Relaxed crystal structures

ZrMo2O8 (C2/c), relaxed in r2SCANh:
{"group": "C2/c", "cell": {"a": 11.438, "b": 7.916, "c": 7.46, "beta": 122.27}, "sites": [["Zr", "4e", 0, 0.0197, 0.25], ["Mo", "8f", 0.2166, 0.2783, 0.7583], ["O", "8f", 0.0941, 0.1135, 0.5806], ["O", "8f", 0.1314, 0.4607, 0.6663], ["O", "8f", 0.1471, 0.2031, 0.2868], ["O", "8f", 0.154, 0.1642, 0.9385]]}

Zr4Mo7SeO32 (P1), relaxed in r2SCANh:
{"group": "P1", "cell": {"a": 11.315, "b": 7.653, "c": 7.657, "alpha": 62.37, "beta": 102.62, "gamma": 103.6}, "sites": [["Zr", "1a", 0.125, 0.1053, 0.1447], ["Zr", "1a", 0.3782, 0.3958, 0.3525], ["Zr", "1a", 0.6284, 0.6093, 0.6362], ["Zr", "1a", 0.8871, 0.9102, 0.8393], ["Se", "1a", 0.1788, 0.0999, 0.6644], ["Mo", "1a", 0.3379, 0.3941, 0.8492], ["Mo", "1a", 0.5935, 0.0976, 0.6404], ["Mo", "1a", 0.9198, 0.4161, 0.8404], ["Mo", "1a", 0.6654, 0.611, 0.1424], ["Mo", "1a", 0.8359, 0.913, 0.3249], ["Mo", "1a", 0.0898, 0.6024, 0.1372], ["Mo", "1a", 0.4131, 0.9062, 0.3507], ["O", "1a", 0.1973, 0.175, 0.4176], ["O", "1a", 0.303, 0.3182, 0.1031], ["O", "1a", 0.5569, 0.3498, 0.5651], ["O", "1a", 0.9513, 0.1614, 0.9168], ["O", "1a", 0.2229, 0.8881, 0.8002], ["O", "1a", 0.2964, 0.6189, 0.7103], ["O", "1a", 0.5568, 0.9617, 0.8714], ["O", "1a", 0.9665, 0.5495, 0.6172], ["O", "1a", 0.9961, 0.9404, 0.3387], ["O", "1a", 0.5043, 0.5636, 0.1436], ["O", "1a", 0.253, 0.9017, 0.3132], ["O", "1a", 0.2495, 0.5936, 0.1963], ["O", "1a", 0.3147, 0.2933, 0.6381], ["O", "1a", 0.189, 0.1904, 0.8689], ["O", "1a", 0.4382, 0.118, 0.4408], ["O", "1a", 0.068, 0.3865, 0.0518], ["O", "1a", 0.6994, 0.6799, 0.892], ["O", "1a", 0.8091, 0.8375, 0.5813], ["O", "1a", 0.0557, 0.8562, 0.0627], ["O", "1a", 0.4462, 0.6507, 0.4296], ["O", "1a", 0.7065, 0.3853, 0.2828], ["O", "1a", 0.8024, 0.1448, 0.1897], ["O", "1a", 0.0362, 0.4708, 0.3542], ["O", "1a", 0.4531, 0.0411, 0.1218], ["O", "1a", 0.4972, 0.4369, 0.8402], ["O", "1a", 0.0261, 0.075, 0.6387], ["O", "1a", 0.7591, 0.4142, 0.7916], ["O", "1a", 0.7541, 0.1063, 0.6745], ["O", "1a", 0.8154, 0.8215, 0.1125], ["O", "1a", 0.6849, 0.7062, 0.353], ["O", "1a", 0.9417, 0.6312, 0.9256], ["O", "1a", 0.5684, 0.886, 0.5498]]}

Zr3Mo8SiO32 (C2), relaxed in r2SCANh:
{"group": "C2", "cell": {"a": 13.21, "b": 7.746, "c": 11.217, "beta": 102.6}, "sites": [["Zr", "2a", 0, 0, 0], ["Zr", "4c", 0.2379, 0.9701, 0.253], ["Mo", "4c", 0.0096, 0.2067, 0.7102], ["Mo", "4c", 0.0145, 0.7026, 0.7755], ["Mo", "4c", 0.2322, 0.2895, 0.4478], ["Mo", "4c", 0.2447, 0.7585, 0.964], ["Si", "2b", 0, 0.5032, 0.5], ["O", "4c", 0.0001, 0.6512, 0.388], ["O", "4c", 0.0292, 0.178, 0.8703], ["O", "4c", 0.0321, 0.5202, 0.1792], ["O", "4c", 0.0443, 0.0145, 0.6613], ["O", "4c", 0.0755, 0.8647, 0.1907], ["O", "4c", 0.0757, 0.3562, 0.4472], ["O", "4c", 0.0929, 0.8114, 0.9384], ["O", "4c", 0.1068, 0.3574, 0.6922], ["O", "4c", 0.1391, 0.1664, 0.3095], ["O", "4c", 0.1621, 0.0962, 0.0737], ["O", "4c", 0.1635, 0.6538, 0.8049], ["O", "4c", 0.1865, 0.618, 0.5808], ["O", "4c", 0.2067, 0.4475, 0.0698], ["O", "4c", 0.2228, 0.8073, 0.3912], ["O", "4c", 0.2277, 0.9665, 0.613], ["O", "4c", 0.2451, 0.2762, 0.8782]]}

Zr3GeMo8O32 (C2), no spin, relaxed in r2SCANh:
{"group": "C2", "cell": {"a": 13.119, "b": 7.773, "c": 11.325, "beta": 103.79}, "sites": [["Zr", "2a", 0, 0, 0], ["Zr", "4c", 0.2431, 0.965, 0.2518], ["Mo", "4c", 0.0052, 0.2031, 0.7126], ["Mo", "4c", 0.0104, 0.705, 0.7771], ["Mo", "4c", 0.2389, 0.2729, 0.4552], ["Mo", "4c", 0.2455, 0.7615, 0.9617], ["Ge", "2b", 0, 0.4998, 0.5], ["O", "4c", 0.009, 0.6624, 0.3847], ["O", "4c", 0.0244, 0.1837, 0.872], ["O", "4c", 0.0345, 0.5217, 0.1786], ["O", "4c", 0.0446, 0.0102, 0.6723], ["O", "4c", 0.0797, 0.8663, 0.1856], ["O", "4c", 0.0803, 0.3384, 0.4429], ["O", "4c", 0.0935, 0.8149, 0.9374], ["O", "4c", 0.0995, 0.3585, 0.6882], ["O", "4c", 0.1457, 0.1566, 0.3115], ["O", "4c", 0.1637, 0.0958, 0.0736], ["O", "4c", 0.1608, 0.6544, 0.8036], ["O", "4c", 0.1765, 0.6047, 0.5753], ["O", "4c", 0.2057, 0.4483, 0.0735], ["O", "4c", 0.2264, 0.7904, 0.3842], ["O", "4c", 0.217, 0.9545, 0.5938], ["O", "4c", 0.2393, 0.2784, 0.8804]]}

Zr3TiMo8O32 (C2), relaxed in r2SCANh:
{"group": "C2", "cell": {"a": 13.037, "b": 7.827, "c": 11.346, "beta": 105.18}, "sites": [["Zr", "2a", 0, 0, 0], ["Zr", "4c", 0.2488, 0.9621, 0.252], ["Ti", "2b", 0, 0.4932, 0.5], ["Mo", "4c", 0.0022, 0.2039, 0.29], ["Mo", "4c", 0.0052, 0.7022, 0.7805], ["Mo", "4c", 0.2461, 0.26, 0.4631], ["Mo", "4c", 0.2457, 0.7603, 0.9632], ["O", "4c", 0.0152, 0.6689, 0.3794], ["O", "4c", 0.0202, 0.185, 0.87], ["O", "4c", 0.041, 0.0162, 0.6703], ["O", "4c", 0.0405, 0.5194, 0.1772], ["O", "4c", 0.0831, 0.8679, 0.1825], ["O", "4c", 0.0867, 0.3678, 0.6748], ["O", "4c", 0.0909, 0.3252, 0.4433], ["O", "4c", 0.0939, 0.814, 0.9398], ["O", "4c", 0.154, 0.1497, 0.3116], ["O", "4c", 0.1571, 0.6494, 0.8059], ["O", "4c", 0.1649, 0.0946, 0.0722], ["O", "4c", 0.1662, 0.5939, 0.57], ["O", "4c", 0.2062, 0.9446, 0.5745], ["O", "4c", 0.207, 0.4454, 0.0743], ["O", "4c", 0.2294, 0.7737, 0.3767], ["O", "4c", 0.2316, 0.2771, 0.8768]]}

Zr4Mo7TeO32 (P1), relaxed in r2SCANh:
{"group": "P1", "cell": {"a": 11.485, "b": 7.636, "c": 7.655, "alpha": 61.85, "beta": 103.22, "gamma": 103.66}, "sites": [["Zr", "1a", 0.125, 0.1053, 0.1447], ["Zr", "1a", 0.383, 0.392, 0.3531], ["Zr", "1a", 0.6314, 0.6042, 0.6394], ["Zr", "1a", 0.8834, 0.9018, 0.8455], ["Te", "1a", 0.17, 0.0937, 0.6682], ["Mo", "1a", 0.3461, 0.3935, 0.8476], ["Mo", "1a", 0.5928, 0.0872, 0.6484], ["Mo", "1a", 0.9193, 0.4155, 0.8397], ["Mo", "1a", 0.6687, 0.6011, 0.1508], ["Mo", "1a", 0.8397, 0.9024, 0.334], ["Mo", "1a", 0.1012, 0.6117, 0.1235], ["Mo", "1a", 0.4131, 0.8997, 0.3538], ["O", "1a", 0.199, 0.173, 0.4061], ["O", "1a", 0.309, 0.3175, 0.0978], ["O", "1a", 0.5592, 0.3422, 0.5705], ["O", "1a", 0.95, 0.1587, 0.9233], ["O", "1a", 0.2007, 0.8426, 0.8231], ["O", "1a", 0.3104, 0.6241, 0.7039], ["O", "1a", 0.557, 0.9506, 0.8806], ["O", "1a", 0.9555, 0.5463, 0.6078], ["O", "1a", 0.9988, 0.9412, 0.3418], ["O", "1a", 0.5094, 0.5534, 0.1502], ["O", "1a", 0.255, 0.8993, 0.3081], ["O", "1a", 0.2582, 0.5912, 0.1948], ["O", "1a", 0.324, 0.2806, 0.6467], ["O", "1a", 0.1858, 0.2025, 0.86], ["O", "1a", 0.4372, 0.1081, 0.448], ["O", "1a", 0.0754, 0.394, 0.0392], ["O", "1a", 0.7021, 0.6739, 0.899], ["O", "1a", 0.8057, 0.8255, 0.5876], ["O", "1a", 0.0572, 0.8591, 0.0596], ["O", "1a", 0.4501, 0.6456, 0.4307], ["O", "1a", 0.7089, 0.3731, 0.291], ["O", "1a", 0.802, 0.1323, 0.1974], ["O", "1a", 0.0546, 0.4755, 0.347], ["O", "1a", 0.453, 0.0382, 0.1246], ["O", "1a", 0.5031, 0.4311, 0.8479], ["O", "1a", 0.0047, 0.0728, 0.6338], ["O", "1a", 0.7603, 0.4061, 0.8023], ["O", "1a", 0.751, 0.0975, 0.6839], ["O", "1a", 0.8191, 0.8091, 0.1249], ["O", "1a", 0.6877, 0.6969, 0.3587], ["O", "1a", 0.9434, 0.6267, 0.9287], ["O", "1a", 0.5683, 0.8786, 0.5547]]}

Zr3SnMo8O32 (C2), relaxed in r2SCANh:
{"group": "C2", "cell": {"a": 13.048, "b": 7.885, "c": 11.438, "beta": 105.07}, "sites": [["Zr", "2a", 0, 0, 0], ["Zr", "4c", 0.2491, 0.9612, 0.2504], ["Sn", "2b", 0, 0.5014, 0.5], ["Mo", "4c", 0.0014, 0.2019, 0.2852], ["Mo", "4c", 0.0053, 0.7041, 0.7841], ["Mo", "4c", 0.2443, 0.2611, 0.4615], ["Mo", "4c", 0.2459, 0.7594, 0.9626], ["O", "4c", 0.0168, 0.6824, 0.3752], ["O", "4c", 0.0194, 0.1862, 0.8734], ["O", "4c", 0.0408, 0.5214, 0.1764], ["O", "4c", 0.0448, 0.0169, 0.6778], ["O", "4c", 0.0839, 0.8678, 0.1806], ["O", "4c", 0.0879, 0.3651, 0.6814], ["O", "4c", 0.0903, 0.3211, 0.4391], ["O", "4c", 0.094, 0.8159, 0.9396], ["O", "4c", 0.1533, 0.1464, 0.3112], ["O", "4c", 0.1569, 0.6479, 0.8078], ["O", "4c", 0.1653, 0.0936, 0.072], ["O", "4c", 0.1673, 0.5953, 0.5724], ["O", "4c", 0.2067, 0.4425, 0.0751], ["O", "4c", 0.2092, 0.9435, 0.5782], ["O", "4c", 0.2317, 0.7785, 0.3797], ["O", "4c", 0.233, 0.2768, 0.879]]}

Zr4Mo7O28(SO4) (P1), relaxed in r2SCANh:
{"group": "P1", "cell": {"a": 11.062, "b": 7.668, "c": 7.892, "alpha": 62.44, "beta": 101.8, "gamma": 103.74}, "sites": [["Zr", "1a", 0.125, 0.1053, 0.1447], ["Zr", "1a", 0.3767, 0.4071, 0.3493], ["Zr", "1a", 0.6238, 0.6075, 0.6402], ["Zr", "1a", 0.8861, 0.9142, 0.841], ["S", "1a", 0.1848, 0.1024, 0.6125], ["Mo", "1a", 0.3279, 0.3752, 0.8652], ["Mo", "1a", 0.5892, 0.1021, 0.6379], ["Mo", "1a", 0.9248, 0.4227, 0.8331], ["Mo", "1a", 0.6685, 0.6215, 0.1378], ["Mo", "1a", 0.829, 0.9177, 0.3294], ["Mo", "1a", 0.0767, 0.5947, 0.1395], ["Mo", "1a", 0.413, 0.9087, 0.3577], ["O", "1a", 0.1917, 0.1737, 0.3991], ["O", "1a", 0.3094, 0.3431, 0.1054], ["O", "1a", 0.5536, 0.3549, 0.5611], ["O", "1a", 0.9565, 0.1681, 0.9062], ["O", "1a", 0.2296, 0.9194, 0.7314], ["O", "1a", 0.268, 0.5811, 0.7132], ["O", "1a", 0.5455, 0.9712, 0.859], ["O", "1a", 0.9792, 0.5551, 0.6208], ["O", "1a", 0.9905, 0.9361, 0.3324], ["O", "1a", 0.5056, 0.5814, 0.1479], ["O", "1a", 0.2502, 0.9001, 0.3221], ["O", "1a", 0.2399, 0.5941, 0.2067], ["O", "1a", 0.2851, 0.2828, 0.619], ["O", "1a", 0.2103, 0.1509, 0.9241], ["O", "1a", 0.4375, 0.1266, 0.4371], ["O", "1a", 0.0636, 0.3849, 0.0523], ["O", "1a", 0.6996, 0.682, 0.893], ["O", "1a", 0.8128, 0.8542, 0.5791], ["O", "1a", 0.0484, 0.8498, 0.0643], ["O", "1a", 0.4421, 0.6507, 0.436], ["O", "1a", 0.71, 0.3978, 0.2791], ["O", "1a", 0.7957, 0.1481, 0.1899], ["O", "1a", 0.0061, 0.4603, 0.3379], ["O", "1a", 0.4595, 0.0404, 0.138], ["O", "1a", 0.491, 0.4306, 0.8311], ["O", "1a", 0.058, 0.1014, 0.6395], ["O", "1a", 0.7608, 0.4217, 0.783], ["O", "1a", 0.7538, 0.1109, 0.6752], ["O", "1a", 0.8092, 0.8398, 0.1005], ["O", "1a", 0.6865, 0.7049, 0.361], ["O", "1a", 0.9446, 0.6427, 0.9098], ["O", "1a", 0.5652, 0.8841, 0.5581]]}

Zr4WMo7O32 (P1), relaxed in r2SCANh:
{"group": "P1", "cell": {"a": 11.46, "b": 7.643, "c": 7.644, "alpha": 62.2, "beta": 103.19, "gamma": 103.17}, "sites": [["Zr", "1a", 0.125, 0.1053, 0.1447], ["Zr", "1a", 0.3762, 0.3944, 0.3537], ["Zr", "1a", 0.6261, 0.6051, 0.643], ["Zr", "1a", 0.8758, 0.8956, 0.8526], ["W", "1a", 0.162, 0.103, 0.657], ["Mo", "1a", 0.3393, 0.3993, 0.842], ["Mo", "1a", 0.5879, 0.0912, 0.6488], ["Mo", "1a", 0.9134, 0.4088, 0.8482], ["Mo", "1a", 0.6633, 0.6007, 0.1559], ["Mo", "1a", 0.8377, 0.8991, 0.3407], ["Mo", "1a", 0.0901, 0.5953, 0.1445], ["Mo", "1a", 0.4126, 0.9065, 0.3503], ["O", "1a", 0.1957, 0.1754, 0.4026], ["O", "1a", 0.3049, 0.3229, 0.095], ["O", "1a", 0.5543, 0.3453, 0.5724], ["O", "1a", 0.9467, 0.1545, 0.926], ["O", "1a", 0.1984, 0.8686, 0.796], ["O", "1a", 0.3013, 0.6288, 0.7046], ["O", "1a", 0.5496, 0.9545, 0.8783], ["O", "1a", 0.9513, 0.5441, 0.6184], ["O", "1a", 0.9965, 0.9405, 0.3451], ["O", "1a", 0.5046, 0.5583, 0.1524], ["O", "1a", 0.254, 0.903, 0.3082], ["O", "1a", 0.2486, 0.5969, 0.1884], ["O", "1a", 0.3158, 0.3031, 0.6333], ["O", "1a", 0.1843, 0.1967, 0.8639], ["O", "1a", 0.4346, 0.115, 0.4451], ["O", "1a", 0.0673, 0.3859, 0.0507], ["O", "1a", 0.697, 0.6761, 0.9024], ["O", "1a", 0.8034, 0.8224, 0.5944], ["O", "1a", 0.0544, 0.8473, 0.0717], ["O", "1a", 0.4469, 0.6529, 0.4259], ["O", "1a", 0.7027, 0.3721, 0.2931], ["O", "1a", 0.7986, 0.1278, 0.2042], ["O", "1a", 0.0517, 0.4571, 0.374], ["O", "1a", 0.4516, 0.0439, 0.1215], ["O", "1a", 0.4975, 0.4389, 0.8461], ["O", "1a", 0.0015, 0.0625, 0.6492], ["O", "1a", 0.7547, 0.4036, 0.8083], ["O", "1a", 0.7464, 0.0963, 0.689], ["O", "1a", 0.8158, 0.8051, 0.1318], ["O", "1a", 0.6849, 0.6951, 0.3645], ["O", "1a", 0.9361, 0.6178, 0.9423], ["O", "1a", 0.5655, 0.8827, 0.5542]]}

HfZr3Mo8O32 (C2), relaxed in r2SCANh:
{"group": "C2", "cell": {"a": 13.072, "b": 7.905, "c": 11.432, "beta": 105.42}, "sites": [["Hf", "2a", 0, 0, 0], ["Zr", "2b", 0, 0.5006, 0.5], ["Zr", "4c", 0.2498, 0.9611, 0.2497], ["Mo", "4c", 0.0041, 0.2026, 0.2868], ["Mo", "4c", 0.0043, 0.7028, 0.7876], ["Mo", "4c", 0.2458, 0.2591, 0.4627], ["Mo", "4c", 0.2461, 0.7592, 0.9628], ["O", "4c", 0.018, 0.1827, 0.8721], ["O", "4c", 0.0184, 0.6845, 0.3713], ["O", "4c", 0.0421, 0.02, 0.674], ["O", "4c", 0.0417, 0.5199, 0.1734], ["O", "4c", 0.0844, 0.8677, 0.1777], ["O", "4c", 0.0847, 0.3676, 0.6792], ["O", "4c", 0.0942, 0.3162, 0.4404], ["O", "4c", 0.0943, 0.8177, 0.9405], ["O", "4c", 0.1558, 0.1453, 0.3094], ["O", "4c", 0.1559, 0.6454, 0.81], ["O", "4c", 0.1647, 0.0943, 0.0708], ["O", "4c", 0.1653, 0.5943, 0.5712], ["O", "4c", 0.2075, 0.442, 0.0757], ["O", "4c", 0.208, 0.9419, 0.5761], ["O", "4c", 0.2315, 0.277, 0.8783], ["O", "4c", 0.2314, 0.7774, 0.3782]]}

Zr3Mo8SiO32 (P1), no spin, relaxed in r2SCANh:
{"group": "P1", "cell": {"a": 7.72, "b": 7.694, "c": 11.064, "alpha": 101.12, "beta": 101.28, "gamma": 61.3}, "sites": [["Zr", "1a", 0, 0, 0], ["Zr", "1a", 0.2706, 0.2089, 0.2513], ["Zr", "1a", 0.7992, 0.7238, 0.7467], ["Mo", "1a", 0.7901, 0.2159, 0.7012], ["Mo", "1a", 0.7778, 0.2126, 0.2915], ["Mo", "1a", 0.3121, 0.7148, 0.7789], ["Mo", "1a", 0.2901, 0.6895, 0.2268], ["Mo", "1a", 0.9602, 0.5193, 0.4442], ["Mo", "1a", 0.4835, 0.0691, 0.5478], ["Mo", "1a", 0.4912, 0.0018, 0.9602], ["Mo", "1a", 1.0011, 0.5154, 0.0348], ["Si", "1a", 0.5319, 0.5954, 0.5267], ["O", "1a", 0.3611, 0.6771, 0.3931], ["O", "1a", 0.3412, 0.6643, 0.6135], ["O", "1a", 0.8446, 0.2071, 0.8633], ["O", "1a", 0.7986, 0.1514, 0.1282], ["O", "1a", 0.5137, 0.5563, 0.1779], ["O", "1a", 0.4468, 0.4867, 0.823], ["O", "1a", 0.0114, 0.0768, 0.6494], ["O", "1a", 0.9373, 0.9985, 0.3507], ["O", "1a", 0.209, 0.9407, 0.1869], ["O", "1a", 0.0602, 0.7871, 0.8079], ["O", "1a", 0.7228, 0.4459, 0.4379], ["O", "1a", 0.575, 0.2542, 0.5555], ["O", "1a", 0.2788, 0.9105, 0.934], ["O", "1a", 0.0985, 0.7161, 0.0567], ["O", "1a", 0.7087, 0.4767, 0.6632], ["O", "1a", 0.5387, 0.2453, 0.3001], ["O", "1a", 0.9775, 0.3142, 0.3028], ["O", "1a", 0.7081, 0.0063, 0.6881], ["O", "1a", 0.0733, 0.2607, 0.07], ["O", "1a", 0.7476, 0.9293, 0.9261], ["O", "1a", 0.5189, 0.8076, 0.8055], ["O", "1a", 0.1887, 0.4945, 0.1968], ["O", "1a", 0.5789, 0.7891, 0.5734], ["O", "1a", 0.2119, 0.4215, 0.4204], ["O", "1a", 0.7696, 0.6499, 0.0727], ["O", "1a", 0.3548, 0.2356, 0.924], ["O", "1a", 0.4211, 0.0175, 0.3872], ["O", "1a", 0.9773, 0.566, 0.61], ["O", "1a", 0.2754, 0.1862, 0.6152], ["O", "1a", 0.8325, 0.7415, 0.3902], ["O", "1a", 0.9645, 0.509, 0.8711], ["O", "1a", 0.48, 0.0268, 0.1191]]}
